Relaxed point defects in Sc4HfN4 (R-3m)

Each is one defect in a periodic cell, named by the atoms that it adds and removes. Nearby atoms may have rearranged, and its site needn't be the most stable one. Unless it was free, the lattice is the bulk crystal's, which may come from another functional.

One interstitial Si atom (Hf9N36Sc36Si), relaxed in r2SCAN with the lattice free:
82
Lattice="-4.809 -8.3304 0.0028 -9.618 0 0 0 7.4093 -13.3209" pbc="T T T"
Hf -14.425 -0.922 -13.313
Hf -11.22 -0.92 -13.316
Hf -8.015 -0.922 -13.313
Hf -12.818 1.855 -13.318
Hf -9.621 1.855 -13.318
Hf -6.411 1.855 -13.318
N -12.817 0.008 -12.052
N -9.623 0.008 -12.052
N -6.411 0.005 -12.057
N -11.22 2.775 -12.053
N -8.019 2.779 -12.061
N -4.803 2.779 -12.061
N -9.615 5.555 -12.061
N -6.411 5.563 -12.062
N -3.207 5.555 -12.061
Sc -12.816 -1.84 -10.705
Sc -9.623 -1.84 -10.705
Sc -6.411 -1.846 -10.717
Sc -11.22 0.928 -10.673
Sc -8.023 0.933 -10.706
Sc -4.799 0.933 -10.706
Sc -9.619 3.698 -10.708
Sc -6.411 3.707 -10.71
Sc -3.203 3.698 -10.708
N -8.043 -0.905 -9.426
N -4.779 -0.905 -9.426
N -6.411 1.893 -9.403
N -7.981 4.614 -9.406
N -4.841 4.614 -9.406
N -1.602 4.599 -9.428
N -11.22 -0.915 -9.342
N -9.623 1.855 -9.342
N -3.199 1.855 -9.342
Sc -8.048 -2.789 -8.275
Sc -4.774 -2.789 -8.275
Sc -6.411 0.043 -8.273
Sc -11.22 -2.782 -8.196
Sc -9.589 -0.01 -8.171
Sc -3.233 -0.01 -8.171
Sc -8.004 2.788 -8.2
Sc -4.818 2.788 -8.2
Sc -1.602 2.813 -8.174
Si -6.411 -1.85 -6.657
Sc -12.851 -3.69 -5.143
Sc -9.589 -3.69 -5.143
Sc -11.22 -0.917 -5.118
Sc -9.627 1.843 -5.118
Sc -6.411 1.817 -5.143
Sc -3.195 1.843 -5.118
Sc -6.411 -3.743 -5.041
Sc -8.048 -0.911 -5.039
Sc -4.774 -0.911 -5.039
N -12.817 -5.554 -3.973
N -9.623 -5.554 -3.973
N -11.22 -2.785 -3.973
N -6.411 -5.593 -3.911
N -8.043 -2.794 -3.889
N -4.779 -2.794 -3.889
N -9.65 0.017 -3.911
N -6.411 0.032 -3.89
N -3.172 0.017 -3.911
Sc -11.22 -4.628 -2.642
Sc -8.023 -4.633 -2.608
Sc -4.799 -4.633 -2.608
Sc -9.623 -1.86 -2.61
Sc -6.411 -1.854 -2.598
Sc -3.198 -1.86 -2.61
Sc -8.012 0.933 -2.609
Sc -4.81 0.933 -2.609
Sc -1.602 0.924 -2.608
N -11.22 -6.475 -1.261
N -8.019 -6.479 -1.254
N -4.803 -6.479 -1.254
N -9.623 -3.707 -1.262
N -6.411 -3.705 -1.257
N -3.199 -3.707 -1.262
N -8.016 -0.925 -1.256
N -4.806 -0.925 -1.256
N -1.602 -0.932 -1.256
Hf -11.22 -2.78 0.002
Hf -8.015 -2.778 -0.001
Hf -4.807 -2.778 -0.001
